Relaxed structures from a DFT study of these cases:
- a 2-atom Ir cluster on bare GaN(10-10)
- a single Ir adatom on bare GaN(10-10)
- a 3-atom Ir cluster on bare GaN(10-10)
- a 4-atom Ir cluster on bare GaN(10-10)
- a 5-atom Ir cluster on bare GaN(10-10)
- a 6-atom Ir cluster on bare GaN(10-10)

They can include metastable forms and reference structures, such as a clean host or a free molecule. Learned potentials proposed many of the starting structures, and made any amorphous part.

A slab (Ga48Ir5N48, net moment 3 μB), relaxed in rev-vdW-DF2 with the first 48 atoms held:
101
Lattice="10.8451 0 0 -4.9375 9.0948 0 0 0 27.6" pbc="T T F"
N 8.517 0.959 2
N 0.464 2.475 2
N 3.256 3.991 2
N 6.048 5.507 2
N -2.005 7.022 2
N 0.787 8.538 2
Ga 1.319 0.9 2.248
Ga 4.111 2.416 2.248
Ga 6.903 3.932 2.248
Ga -1.15 5.448 2.248
Ga 1.642 6.964 2.248
Ga 4.434 8.479 2.248
Ga 6.825 0.746 2.797
Ga -1.228 2.262 2.797
Ga 1.564 3.778 2.797
Ga 4.356 5.293 2.797
Ga -3.697 6.809 2.797
Ga -0.904 8.325 2.797
N 3.105 0.939 2.882
N 5.898 2.455 2.882
N -2.156 3.97 2.882
N 0.637 5.486 2.882
N 3.429 7.002 2.882
N -4.624 8.518 2.882
N 7.118 0.207 4.729
N -0.935 1.723 4.729
N 1.857 3.238 4.729
N 4.649 4.754 4.729
N -3.404 6.27 4.729
N -0.612 7.786 4.729
Ga -0.011 0.02 4.779
Ga 2.781 1.536 4.779
Ga 5.573 3.052 4.779
Ga -2.48 4.567 4.779
Ga 0.312 6.083 4.779
Ga 3.105 7.599 4.779
N 1.699 0.199 5.649
Ga 8.215 1.514 5.622
N 4.491 1.715 5.649
Ga 0.162 3.03 5.622
N 7.284 3.231 5.649
Ga 2.955 4.546 5.622
N -0.77 4.747 5.649
Ga 5.747 6.062 5.622
N 2.023 6.263 5.649
Ga -2.306 7.578 5.622
N 4.815 7.778 5.649
Ga 0.486 9.093 5.622
Ga 1.392 0.752 7.527
N 8.515 0.969 7.527
Ga 4.195 2.275 7.527
N 0.454 2.469 7.484
Ga 6.973 3.789 7.529
N 3.266 3.995 7.484
Ga -1.095 5.309 7.494
N 6.041 5.513 7.527
Ga 1.729 6.841 7.494
N -2.011 7.026 7.498
Ga 4.516 8.342 7.529
N 0.788 8.545 7.498
Ga 6.793 0.773 8.435
N 3.093 0.961 8.412
Ga 1.565 3.775 8.384
N 0.632 5.495 8.358
Ga -3.702 6.851 8.435
Ga -0.924 8.361 8.42
Ga -1.209 2.28 8.451
N 5.882 2.492 8.461
N -2.156 3.996 8.451
Ga 4.33 5.288 8.451
N 3.407 7.016 8.451
N 6.198 8.551 8.461
Ga 0.3 6.106 10.139
N 1.886 3.186 10.184
N 7.111 0.19 10.334
Ga 2.821 1.462 10.335
Ga 8.294 4.526 10.313
N -3.386 6.267 10.334
Ga 3.179 7.636 10.313
N -0.608 7.779 10.268
N -0.883 1.719 10.378
Ga 5.59 2.993 10.415
N 4.624 4.708 10.378
Ga -4.908 9.069 10.415
Ga 8.163 1.64 11
Ga 5.67 6.174 11
N -0.734 4.702 11.087
N 2.041 6.209 11.087
N 1.712 0.21 11.212
N 4.476 1.71 11.212
Ga 5.359 0.05 11.279
Ga 0.317 2.97 11.293
N 7.294 3.236 11.25
Ga 2.921 4.385 11.293
Ga -2.314 7.659 11.279
N 4.805 7.772 11.25
Ir -0.588 5.24 12.91
Ir 1.509 6.379 12.91
Ir 1.518 3.863 13.36
Ir -1.663 7.185 13.665
Ir 0.464 8.341 13.665

A slab (Ga48Ir5N48, net moment 3 μB), relaxed in PBEsol with the first 48 atoms held:
101
Lattice="10.8451 0 0 -4.9375 9.0948 0 0 0 27.6" pbc="T T F"
N 8.517 0.959 2
N 0.464 2.475 2
N 3.256 3.991 2
N 6.048 5.507 2
N -2.005 7.022 2
N 0.787 8.538 2
Ga 1.319 0.9 2.248
Ga 4.111 2.416 2.248
Ga 6.903 3.932 2.248
Ga -1.15 5.448 2.248
Ga 1.642 6.964 2.248
Ga 4.434 8.479 2.248
Ga 6.825 0.746 2.797
Ga -1.228 2.262 2.797
Ga 1.564 3.778 2.797
Ga 4.356 5.293 2.797
Ga -3.697 6.809 2.797
Ga -0.904 8.325 2.797
N 3.105 0.939 2.882
N 5.898 2.455 2.882
N -2.156 3.97 2.882
N 0.637 5.486 2.882
N 3.429 7.002 2.882
N -4.624 8.518 2.882
N 7.118 0.207 4.729
N -0.935 1.723 4.729
N 1.857 3.238 4.729
N 4.649 4.754 4.729
N -3.404 6.27 4.729
N -0.612 7.786 4.729
Ga -0.011 0.02 4.779
Ga 2.781 1.536 4.779
Ga 5.573 3.052 4.779
Ga -2.48 4.567 4.779
Ga 0.312 6.083 4.779
Ga 3.105 7.599 4.779
N 1.699 0.199 5.649
Ga 8.215 1.514 5.622
N 4.491 1.715 5.649
Ga 0.162 3.03 5.622
N 7.284 3.231 5.649
Ga 2.955 4.546 5.622
N -0.77 4.747 5.649
Ga 5.747 6.062 5.622
N 2.023 6.263 5.649
Ga -2.306 7.578 5.622
N 4.815 7.778 5.649
Ga 0.486 9.093 5.622
Ga 1.389 0.751 7.533
N 8.527 0.965 7.486
Ga 4.173 2.28 7.5
N 0.474 2.483 7.5
Ga 6.983 3.805 7.5
N 3.245 3.983 7.456
Ga -1.063 5.307 7.534
N 6.06 5.512 7.456
Ga 1.699 6.813 7.492
N -2.017 7.018 7.5
Ga 4.53 8.35 7.492
N 0.777 8.533 7.486
Ga 6.813 0.768 8.334
Ga 4.337 5.329 8.328
N 3.41 7.036 8.318
N 3.104 0.962 8.438
Ga -1.228 2.284 8.377
N 5.894 2.461 8.392
Ga 1.575 3.824 8.407
N 8.67 3.984 8.438
Ga 7.104 6.825 8.407
Ga -0.923 8.337 8.377
N 0.633 5.527 8.459
N 6.188 8.543 8.459
N 4.662 4.729 10.077
N 7.121 0.202 10.241
Ga 5.563 3.071 10.227
Ga 3.13 7.551 10.171
Ga 2.728 1.504 10.326
N 9.927 1.684 10.296
N 1.882 3.239 10.274
Ga -2.424 4.595 10.327
N 7.427 6.249 10.274
N -0.589 7.75 10.296
Ga 0.402 6.042 10.422
Ga 5.882 9.018 10.422
Ga 5.368 0.095 10.94
Ga 8.164 1.615 10.941
Ga 0.112 3.172 10.917
Ga -2.398 7.697 10.917
N 1.688 0.188 11.183
N 4.477 1.71 11.222
N 7.295 3.241 11.223
Ga 3.064 4.548 11.224
N -0.754 4.75 11.183
Ga 5.684 5.971 11.224
N 2.135 6.296 11.176
N 4.726 7.702 11.176
Ir 4.245 2.998 12.8
Ir 6.339 4.137 12.803
Ir 3.721 6.461 12.759
Ir 3.36 4.587 14.303
Ir 5.485 5.745 14.305

A slab (Ga48Ir5N48, net moment 3 μB), relaxed in rev-vdW-DF2 with the first 48 atoms held:
101
Lattice="10.8451 0 0 -4.9375 9.0948 0 0 0 27.6" pbc="T T F"
N 8.517 0.959 2
N 0.464 2.475 2
N 3.256 3.991 2
N 6.048 5.507 2
N -2.005 7.022 2
N 0.787 8.538 2
Ga 1.319 0.9 2.248
Ga 4.111 2.416 2.248
Ga 6.903 3.932 2.248
Ga -1.15 5.448 2.248
Ga 1.642 6.964 2.248
Ga 4.434 8.479 2.248
Ga 6.825 0.746 2.797
Ga -1.228 2.262 2.797
Ga 1.564 3.778 2.797
Ga 4.356 5.293 2.797
Ga -3.697 6.809 2.797
Ga -0.904 8.325 2.797
N 3.105 0.939 2.882
N 5.898 2.455 2.882
N -2.156 3.97 2.882
N 0.637 5.486 2.882
N 3.429 7.002 2.882
N -4.624 8.518 2.882
N 7.118 0.207 4.729
N -0.935 1.723 4.729
N 1.857 3.238 4.729
N 4.649 4.754 4.729
N -3.404 6.27 4.729
N -0.612 7.786 4.729
Ga -0.011 0.02 4.779
Ga 2.781 1.536 4.779
Ga 5.573 3.052 4.779
Ga -2.48 4.567 4.779
Ga 0.312 6.083 4.779
Ga 3.105 7.599 4.779
N 1.699 0.199 5.649
Ga 8.215 1.514 5.622
N 4.491 1.715 5.649
Ga 0.162 3.03 5.622
N 7.284 3.231 5.649
Ga 2.955 4.546 5.622
N -0.77 4.747 5.649
Ga 5.747 6.062 5.622
N 2.023 6.263 5.649
Ga -2.306 7.578 5.622
N 4.815 7.778 5.649
Ga 0.486 9.093 5.622
N 8.527 0.966 7.5
Ga 4.174 2.276 7.518
N 0.474 2.483 7.514
Ga 6.986 3.803 7.518
N 3.245 3.985 7.473
N 6.059 5.513 7.473
Ga 1.701 6.808 7.511
N -2.017 7.018 7.514
Ga 4.533 8.345 7.511
N 0.776 8.533 7.5
Ga 1.391 0.748 7.553
Ga -1.062 5.304 7.553
Ga 6.816 0.763 8.367
Ga -1.226 2.279 8.413
N 5.894 2.461 8.423
Ga 1.575 3.819 8.441
Ga 4.341 5.321 8.368
Ga 7.108 6.823 8.441
N 3.412 7.034 8.354
Ga -0.92 8.332 8.413
N 3.104 0.962 8.476
N 8.67 3.984 8.476
N 0.631 5.527 8.497
N 6.189 8.544 8.497
N 4.663 4.728 10.135
Ga 3.133 7.547 10.219
N 7.121 0.202 10.284
N 9.926 1.686 10.344
Ga 5.568 3.062 10.271
N 1.883 3.238 10.321
N 7.427 6.248 10.321
N -0.59 7.752 10.344
Ga 2.735 1.5 10.38
Ga -2.425 4.586 10.38
Ga 0.4 6.041 10.478
Ga 5.884 9.019 10.478
Ga 5.377 0.085 11.033
Ga 8.168 1.602 11.033
Ga 0.119 3.163 11.009
Ga -2.394 7.687 11.009
N 2.135 6.298 11.242
N 4.724 7.703 11.243
N 1.69 0.191 11.261
N 4.483 1.717 11.296
N 7.286 3.239 11.297
Ga 3.062 4.548 11.293
N -0.757 4.75 11.261
Ga 5.686 5.973 11.294
Ir 4.233 3.003 12.903
Ir 6.343 4.15 12.904
Ir 3.713 6.474 12.87
Ir 3.346 4.595 14.433
Ir 5.489 5.76 14.435

A slab (Ga48Ir6N48, net moment 2 μB), relaxed in r2SCAN+rVV10 with the first 48 atoms held:
102
Lattice="10.8451 0 0 -4.9375 9.0948 0 0 0 27.6" pbc="T T F"
N 8.517 0.959 2
N 0.464 2.475 2
N 3.256 3.991 2
N 6.048 5.507 2
N -2.005 7.022 2
N 0.787 8.538 2
Ga 1.319 0.9 2.248
Ga 4.111 2.416 2.248
Ga 6.903 3.932 2.248
Ga -1.15 5.448 2.248
Ga 1.642 6.964 2.248
Ga 4.434 8.479 2.248
Ga 6.825 0.746 2.797
Ga -1.228 2.262 2.797
Ga 1.564 3.778 2.797
Ga 4.356 5.293 2.797
Ga -3.697 6.809 2.797
Ga -0.904 8.325 2.797
N 3.105 0.939 2.882
N 5.898 2.455 2.882
N -2.156 3.97 2.882
N 0.637 5.486 2.882
N 3.429 7.002 2.882
N -4.624 8.518 2.882
N 7.118 0.207 4.729
N -0.935 1.723 4.729
N 1.857 3.238 4.729
N 4.649 4.754 4.729
N -3.404 6.27 4.729
N -0.612 7.786 4.729
Ga -0.011 0.02 4.779
Ga 2.781 1.536 4.779
Ga 5.573 3.052 4.779
Ga -2.48 4.567 4.779
Ga 0.312 6.083 4.779
Ga 3.105 7.599 4.779
N 1.699 0.199 5.649
Ga 8.215 1.514 5.622
N 4.491 1.715 5.649
Ga 0.162 3.03 5.622
N 7.284 3.231 5.649
Ga 2.955 4.546 5.622
N -0.77 4.747 5.649
Ga 5.747 6.062 5.622
N 2.023 6.263 5.649
Ga -2.306 7.578 5.622
N 4.815 7.778 5.649
Ga 0.486 9.093 5.622
Ga 1.394 0.758 7.512
N 8.517 0.961 7.462
Ga 4.18 2.27 7.5
N 0.452 2.47 7.488
Ga 6.988 3.794 7.5
N 3.251 3.986 7.483
Ga -1.072 5.307 7.512
N 6.054 5.508 7.483
Ga 1.712 6.832 7.497
N -1.994 7.03 7.489
Ga 4.507 8.348 7.497
N 0.786 8.539 7.462
Ga 4.347 5.31 8.347
Ga 6.805 0.784 8.358
N 3.092 0.967 8.414
Ga 9.576 2.273 8.392
N 5.877 2.492 8.379
Ga 1.543 3.796 8.357
N 8.672 3.996 8.414
N 0.637 5.513 8.413
Ga -3.7 6.838 8.357
N 3.425 7.008 8.394
Ga -0.891 8.366 8.392
N 6.198 8.531 8.413
N 7.128 0.189 10.122
N 9.91 1.686 10.248
N 4.662 4.73 10.248
Ga 3.104 7.599 10.244
N -0.581 7.766 10.249
Ga 0.034 0.014 10.308
Ga 2.789 1.486 10.326
Ga 5.609 2.986 10.262
N 1.856 3.209 10.259
Ga -2.442 4.533 10.326
Ga 0.293 6.042 10.309
N -3.379 6.254 10.258
Ga 0.064 3.141 10.907
Ga -2.345 7.721 10.907
Ga 2.91 4.61 10.952
Ga 5.718 6.135 10.95
N 4.479 1.72 11.117
N 7.284 3.245 11.119
N 1.701 0.189 11.151
Ga 8.228 1.36 11.237
N -0.763 4.74 11.151
N 2.029 6.234 11.196
N 4.834 7.757 11.194
Ga 0.61 9 11.237
Ir 1.815 7.494 12.847
Ir 3.899 8.629 12.846
Ir 5.091 1.454 13.047
Ir 7.178 2.588 13.047
Ir 8.024 0.991 14.593
Ir 1.032 8.969 14.592

A slab (Ga48Ir6N48, net moment 2 μB), relaxed in r2SCAN+rVV10 with the first 48 atoms held:
102
Lattice="10.8451 0 0 -4.9375 9.0948 0 0 0 27.6" pbc="T T F"
N 8.517 0.959 2
N 0.464 2.475 2
N 3.256 3.991 2
N 6.048 5.507 2
N -2.005 7.022 2
N 0.787 8.538 2
Ga 1.319 0.9 2.248
Ga 4.111 2.416 2.248
Ga 6.903 3.932 2.248
Ga -1.15 5.448 2.248
Ga 1.642 6.964 2.248
Ga 4.434 8.479 2.248
Ga 6.825 0.746 2.797
Ga -1.228 2.262 2.797
Ga 1.564 3.778 2.797
Ga 4.356 5.293 2.797
Ga -3.697 6.809 2.797
Ga -0.904 8.325 2.797
N 3.105 0.939 2.882
N 5.898 2.455 2.882
N -2.156 3.97 2.882
N 0.637 5.486 2.882
N 3.429 7.002 2.882
N -4.624 8.518 2.882
N 7.118 0.207 4.729
N -0.935 1.723 4.729
N 1.857 3.238 4.729
N 4.649 4.754 4.729
N -3.404 6.27 4.729
N -0.612 7.786 4.729
Ga -0.011 0.02 4.779
Ga 2.781 1.536 4.779
Ga 5.573 3.052 4.779
Ga -2.48 4.567 4.779
Ga 0.312 6.083 4.779
Ga 3.105 7.599 4.779
N 1.699 0.199 5.649
Ga 8.215 1.514 5.622
N 4.491 1.715 5.649
Ga 0.162 3.03 5.622
N 7.284 3.231 5.649
Ga 2.955 4.546 5.622
N -0.77 4.747 5.649
Ga 5.747 6.062 5.622
N 2.023 6.263 5.649
Ga -2.306 7.578 5.622
N 4.815 7.778 5.649
Ga 0.486 9.093 5.622
Ga 1.408 0.768 7.513
N 8.507 0.965 7.483
Ga 4.186 2.28 7.505
N 0.454 2.475 7.496
Ga 6.976 3.795 7.505
N 3.25 3.982 7.457
Ga -1.088 5.301 7.513
N 6.059 5.507 7.457
Ga 1.691 6.829 7.469
N -1.999 7.03 7.496
Ga 4.52 8.365 7.47
N 0.787 8.55 7.483
Ga 4.347 5.311 8.333
N 3.419 7.02 8.291
Ga 6.806 0.781 8.411
N 3.111 0.975 8.439
Ga 9.58 2.275 8.402
N 5.884 2.479 8.423
Ga 1.571 3.796 8.381
N 8.656 3.986 8.439
N 0.629 5.506 8.394
Ga 7.129 6.814 8.381
Ga -0.896 8.363 8.402
N 6.208 8.536 8.394
N 4.664 4.726 10.113
Ga 3.092 7.622 10.07
N 7.109 0.224 10.241
Ga 0.049 0.04 10.259
Ga 2.812 1.479 10.349
N 9.903 1.708 10.276
Ga 5.605 2.993 10.293
N 1.897 3.211 10.254
Ga -2.449 4.511 10.35
Ga 0.264 6.044 10.258
N 7.443 6.222 10.254
N -0.595 7.783 10.276
Ga 0.117 3.151 10.892
Ga -2.382 7.682 10.893
N 2.064 6.248 10.969
N 4.806 7.736 10.969
N 1.701 0.178 11.148
N -0.752 4.734 11.148
Ga 3.029 4.54 11.151
Ga 5.712 5.996 11.15
N 4.523 1.65 11.332
N 7.321 3.169 11.332
Ga 8.27 1.385 11.372
Ga 0.565 8.978 11.373
Ir 2.022 7.103 12.732
Ir 4.106 8.235 12.73
Ir 4.216 3.074 12.776
Ir 6.293 4.202 12.775
Ir 3.131 5.086 13.732
Ir 5.194 6.207 13.732

A slab (Ga48Ir6N48, net moment 2.1 μB), relaxed in r2SCAN+rVV10 with the first 48 atoms held:
102
Lattice="10.8451 0 0 -4.9375 9.0948 0 0 0 27.6" pbc="T T F"
N 8.517 0.959 2
N 0.464 2.475 2
N 3.256 3.991 2
N 6.048 5.507 2
N -2.005 7.022 2
N 0.787 8.538 2
Ga 1.319 0.9 2.248
Ga 4.111 2.416 2.248
Ga 6.903 3.932 2.248
Ga -1.15 5.448 2.248
Ga 1.642 6.964 2.248
Ga 4.434 8.479 2.248
Ga 6.825 0.746 2.797
Ga -1.228 2.262 2.797
Ga 1.564 3.778 2.797
Ga 4.356 5.293 2.797
Ga -3.697 6.809 2.797
Ga -0.904 8.325 2.797
N 3.105 0.939 2.882
N 5.898 2.455 2.882
N -2.156 3.97 2.882
N 0.637 5.486 2.882
N 3.429 7.002 2.882
N -4.624 8.518 2.882
N 7.118 0.207 4.729
N -0.935 1.723 4.729
N 1.857 3.238 4.729
N 4.649 4.754 4.729
N -3.404 6.27 4.729
N -0.612 7.786 4.729
Ga -0.011 0.02 4.779
Ga 2.781 1.536 4.779
Ga 5.573 3.052 4.779
Ga -2.48 4.567 4.779
Ga 0.312 6.083 4.779
Ga 3.105 7.599 4.779
N 1.699 0.199 5.649
Ga 8.215 1.514 5.622
N 4.491 1.715 5.649
Ga 0.162 3.03 5.622
N 7.284 3.231 5.649
Ga 2.955 4.546 5.622
N -0.77 4.747 5.649
Ga 5.747 6.062 5.622
N 2.023 6.263 5.649
Ga -2.306 7.578 5.622
N 4.815 7.778 5.649
Ga 0.486 9.093 5.622
Ga 1.395 0.758 7.511
N 8.517 0.961 7.462
Ga 4.18 2.27 7.498
N 0.452 2.47 7.489
Ga 6.988 3.794 7.498
N 3.252 3.986 7.484
Ga -1.072 5.307 7.511
N 6.054 5.508 7.484
Ga 1.712 6.832 7.497
N -1.994 7.03 7.489
Ga 4.507 8.349 7.497
N 0.786 8.539 7.462
Ga 4.347 5.311 8.345
Ga 6.804 0.785 8.357
N 3.092 0.968 8.415
Ga 9.576 2.274 8.39
N 5.877 2.493 8.38
Ga 1.542 3.797 8.355
N 8.672 3.997 8.415
N 0.637 5.513 8.414
Ga -3.701 6.839 8.356
N 3.425 7.009 8.395
Ga -0.892 8.366 8.39
N 6.198 8.532 8.414
N 7.127 0.191 10.123
N 9.91 1.688 10.248
N 4.662 4.732 10.248
Ga 3.103 7.602 10.242
N -0.583 7.767 10.248
Ga 0.034 0.016 10.307
Ga 2.788 1.487 10.325
Ga 5.607 2.989 10.26
N 1.857 3.211 10.257
Ga -2.442 4.535 10.325
Ga 0.291 6.043 10.307
N -3.38 6.255 10.258
Ga 0.064 3.143 10.905
Ga 5.717 6.137 10.95
Ga -2.346 7.722 10.905
Ga 2.909 4.612 10.951
N 4.477 1.724 11.12
N 7.284 3.247 11.12
N 1.701 0.191 11.154
Ga 8.227 1.363 11.233
N -0.763 4.741 11.154
N 2.028 6.237 11.196
N 4.833 7.76 11.196
Ga 0.607 9.003 11.233
Ir 1.81 7.499 12.842
Ir 3.894 8.631 12.844
Ir 5.089 1.458 13.045
Ir 7.175 2.591 13.045
Ir 8.024 0.997 14.589
Ir 1.029 8.973 14.588

A slab (Ga48Ir6N48, net moment 2 μB), relaxed in r2SCAN+rVV10 with the first 48 atoms held:
102
Lattice="10.8451 0 0 -4.9375 9.0948 0 0 0 27.6" pbc="T T F"
N 8.517 0.959 2
N 0.464 2.475 2
N 3.256 3.991 2
N 6.048 5.507 2
N -2.005 7.022 2
N 0.787 8.538 2
Ga 1.319 0.9 2.248
Ga 4.111 2.416 2.248
Ga 6.903 3.932 2.248
Ga -1.15 5.448 2.248
Ga 1.642 6.964 2.248
Ga 4.434 8.479 2.248
Ga 6.825 0.746 2.797
Ga -1.228 2.262 2.797
Ga 1.564 3.778 2.797
Ga 4.356 5.293 2.797
Ga -3.697 6.809 2.797
Ga -0.904 8.325 2.797
N 3.105 0.939 2.882
N 5.898 2.455 2.882
N -2.156 3.97 2.882
N 0.637 5.486 2.882
N 3.429 7.002 2.882
N -4.624 8.518 2.882
N 7.118 0.207 4.729
N -0.935 1.723 4.729
N 1.857 3.238 4.729
N 4.649 4.754 4.729
N -3.404 6.27 4.729
N -0.612 7.786 4.729
Ga -0.011 0.02 4.779
Ga 2.781 1.536 4.779
Ga 5.573 3.052 4.779
Ga -2.48 4.567 4.779
Ga 0.312 6.083 4.779
Ga 3.105 7.599 4.779
N 1.699 0.199 5.649
Ga 8.215 1.514 5.622
N 4.491 1.715 5.649
Ga 0.162 3.03 5.622
N 7.284 3.231 5.649
Ga 2.955 4.546 5.622
N -0.77 4.747 5.649
Ga 5.747 6.062 5.622
N 2.023 6.263 5.649
Ga -2.306 7.578 5.622
N 4.815 7.778 5.649
Ga 0.486 9.093 5.622
Ga 1.4 0.759 7.515
N 8.508 0.967 7.462
Ga 4.188 2.275 7.515
N 0.446 2.464 7.468
Ga 6.985 3.787 7.521
N 3.263 3.983 7.47
Ga -1.095 5.302 7.524
N 6.068 5.498 7.453
Ga 1.709 6.837 7.482
N -1.994 7.032 7.478
Ga 4.508 8.36 7.486
N 0.787 8.547 7.458
Ga 1.541 3.804 8.323
Ga 4.364 5.324 8.334
N 3.427 7.008 8.348
Ga 6.814 0.757 8.377
N 3.115 0.964 8.449
Ga 9.584 2.264 8.387
N 0.633 5.517 8.385
Ga 7.136 6.827 8.356
Ga -0.885 8.35 8.38
N 6.197 8.532 8.405
N 5.878 2.475 8.481
N 8.655 3.979 8.48
N 7.197 0.096 10.11
N 9.91 1.653 10.238
N 1.759 3.215 10.153
N 4.699 4.872 10.16
N -3.362 6.293 10.187
Ga 3.192 7.476 10.208
N -0.532 7.733 10.233
Ga 2.705 1.528 10.32
Ga 5.563 3.129 10.304
Ga 0.355 5.97 10.283
Ga -4.886 9.079 10.299
Ga -2.475 4.564 10.415
Ga 0.026 3.141 10.876
Ga -2.313 7.699 10.875
Ga 3.073 4.322 11.044
N 1.726 0.164 11.148
Ga 8.215 1.401 11.193
N -0.755 4.752 11.174
N 2.124 6.055 11.201
Ga 5.821 6.1 11.19
N 4.852 7.764 11.238
Ga 0.734 8.801 11.213
N 3.991 2.475 11.436
Ir 7.023 3.373 12.259
Ir 5.228 1.553 12.636
N 6.578 5.05 12.602
Ir 1.799 7.236 12.802
Ir 3.776 8.546 12.78
Ir 7.493 1.253 13.727
Ir 0.679 8.792 14.205

A slab (Ga48Ir6N48, net moment 2 μB), relaxed in PBEsol with the first 48 atoms held:
102
Lattice="10.8451 0 0 -4.9375 9.0948 0 0 0 27.6" pbc="T T F"
N 8.517 0.959 2
N 0.464 2.475 2
N 3.256 3.991 2
N 6.048 5.507 2
N -2.005 7.022 2
N 0.787 8.538 2
Ga 1.319 0.9 2.248
Ga 4.111 2.416 2.248
Ga 6.903 3.932 2.248
Ga -1.15 5.448 2.248
Ga 1.642 6.964 2.248
Ga 4.434 8.479 2.248
Ga 6.825 0.746 2.797
Ga -1.228 2.262 2.797
Ga 1.564 3.778 2.797
Ga 4.356 5.293 2.797
Ga -3.697 6.809 2.797
Ga -0.904 8.325 2.797
N 3.105 0.939 2.882
N 5.898 2.455 2.882
N -2.156 3.97 2.882
N 0.637 5.486 2.882
N 3.429 7.002 2.882
N -4.624 8.518 2.882
N 7.118 0.207 4.729
N -0.935 1.723 4.729
N 1.857 3.238 4.729
N 4.649 4.754 4.729
N -3.404 6.27 4.729
N -0.612 7.786 4.729
Ga -0.011 0.02 4.779
Ga 2.781 1.536 4.779
Ga 5.573 3.052 4.779
Ga -2.48 4.567 4.779
Ga 0.312 6.083 4.779
Ga 3.105 7.599 4.779
N 1.699 0.199 5.649
Ga 8.215 1.514 5.622
N 4.491 1.715 5.649
Ga 0.162 3.03 5.622
N 7.284 3.231 5.649
Ga 2.955 4.546 5.622
N -0.77 4.747 5.649
Ga 5.747 6.062 5.622
N 2.023 6.263 5.649
Ga -2.306 7.578 5.622
N 4.815 7.778 5.649
Ga 0.486 9.093 5.622
Ga 1.409 0.769 7.517
N 8.506 0.966 7.487
Ga 4.188 2.28 7.511
N 0.454 2.475 7.499
Ga 6.975 3.794 7.511
N 3.25 3.983 7.459
Ga -1.089 5.301 7.518
N 6.058 5.507 7.459
Ga 1.69 6.83 7.473
N -2 7.031 7.499
Ga 4.52 8.366 7.473
N 0.787 8.551 7.487
Ga 4.346 5.311 8.337
N 3.418 7.021 8.298
Ga 6.806 0.781 8.421
N 3.113 0.977 8.449
Ga 9.581 2.275 8.41
N 5.884 2.48 8.439
Ga 1.571 3.795 8.388
N 8.654 3.985 8.449
N 0.628 5.507 8.401
Ga 7.129 6.813 8.388
Ga -0.896 8.362 8.41
N 6.208 8.536 8.401
N 4.665 4.724 10.119
Ga 3.089 7.628 10.081
Ga 0.052 0.044 10.269
N 7.106 0.229 10.258
N 9.902 1.708 10.285
Ga 5.606 2.991 10.318
N 1.901 3.21 10.261
Ga 0.258 6.043 10.269
N 7.441 6.218 10.261
N -0.596 7.784 10.284
Ga 2.813 1.478 10.362
Ga -2.449 4.509 10.362
Ga 0.117 3.155 10.894
Ga -2.386 7.684 10.894
N 2.06 6.248 10.978
N 4.807 7.739 10.978
N 1.701 0.18 11.166
Ga 3.032 4.537 11.158
N -0.754 4.735 11.166
Ga 5.711 5.992 11.158
Ga 8.282 1.371 11.402
N 4.517 1.648 11.377
N 7.326 3.173 11.378
Ga 0.57 8.959 11.402
Ir 2.038 7.083 12.74
Ir 4.116 8.211 12.74
Ir 4.221 3.069 12.789
Ir 6.294 4.195 12.789
Ir 3.128 5.081 13.714
Ir 5.201 6.207 13.714

A slab (Ga48Ir6N48, net moment 2 μB), relaxed in rev-vdW-DF2 with the first 48 atoms held:
102
Lattice="10.8451 0 0 -4.9375 9.0948 0 0 0 27.6" pbc="T T F"
N 8.517 0.959 2
N 0.464 2.475 2
N 3.256 3.991 2
N 6.048 5.507 2
N -2.005 7.022 2
N 0.787 8.538 2
Ga 1.319 0.9 2.248
Ga 4.111 2.416 2.248
Ga 6.903 3.932 2.248
Ga -1.15 5.448 2.248
Ga 1.642 6.964 2.248
Ga 4.434 8.479 2.248
Ga 6.825 0.746 2.797
Ga -1.228 2.262 2.797
Ga 1.564 3.778 2.797
Ga 4.356 5.293 2.797
Ga -3.697 6.809 2.797
Ga -0.904 8.325 2.797
N 3.105 0.939 2.882
N 5.898 2.455 2.882
N -2.156 3.97 2.882
N 0.637 5.486 2.882
N 3.429 7.002 2.882
N -4.624 8.518 2.882
N 7.118 0.207 4.729
N -0.935 1.723 4.729
N 1.857 3.238 4.729
N 4.649 4.754 4.729
N -3.404 6.27 4.729
N -0.612 7.786 4.729
Ga -0.011 0.02 4.779
Ga 2.781 1.536 4.779
Ga 5.573 3.052 4.779
Ga -2.48 4.567 4.779
Ga 0.312 6.083 4.779
Ga 3.105 7.599 4.779
N 1.699 0.199 5.649
Ga 8.215 1.514 5.622
N 4.491 1.715 5.649
Ga 0.162 3.03 5.622
N 7.284 3.231 5.649
Ga 2.955 4.546 5.622
N -0.77 4.747 5.649
Ga 5.747 6.062 5.622
N 2.023 6.263 5.649
Ga -2.306 7.578 5.622
N 4.815 7.778 5.649
Ga 0.486 9.093 5.622
Ga 1.408 0.765 7.535
N 8.506 0.966 7.501
Ga 4.188 2.276 7.527
N 0.454 2.477 7.513
Ga 6.978 3.791 7.527
N 3.25 3.984 7.476
Ga -1.086 5.299 7.535
N 6.057 5.508 7.476
Ga 1.694 6.826 7.492
N -2.001 7.032 7.513
Ga 4.522 8.361 7.492
N 0.787 8.551 7.501
N 3.419 7.019 8.34
Ga 9.584 2.271 8.443
Ga 1.573 3.792 8.422
Ga 4.351 5.304 8.38
N 0.629 5.508 8.44
Ga 7.132 6.809 8.422
Ga -0.894 8.358 8.443
N 6.207 8.536 8.44
Ga 6.81 0.774 8.457
N 3.11 0.976 8.483
N 5.884 2.479 8.466
N 8.656 3.987 8.484
Ga 3.092 7.622 10.134
N 4.668 4.72 10.178
Ga 0.05 0.038 10.321
N 7.105 0.229 10.307
N 9.899 1.709 10.331
N 1.9 3.213 10.31
Ga 0.265 6.042 10.321
N 7.439 6.22 10.31
N -0.594 7.788 10.331
Ga 2.814 1.476 10.409
Ga 5.61 2.985 10.353
Ga -2.448 4.508 10.41
Ga 0.119 3.147 10.981
Ga -2.381 7.678 10.981
N 2.064 6.252 11.064
N 4.801 7.738 11.064
N 1.697 0.185 11.243
Ga 3.034 4.534 11.238
N -0.756 4.741 11.243
Ga 5.714 5.989 11.238
N 4.519 1.659 11.433
N 7.316 3.177 11.433
Ga 8.279 1.377 11.474
Ga 0.567 8.965 11.474
Ir 2.019 7.099 12.841
Ir 4.113 8.236 12.84
Ir 4.215 3.062 12.885
Ir 6.304 4.197 12.885
Ir 3.118 5.079 13.841
Ir 5.208 6.214 13.842
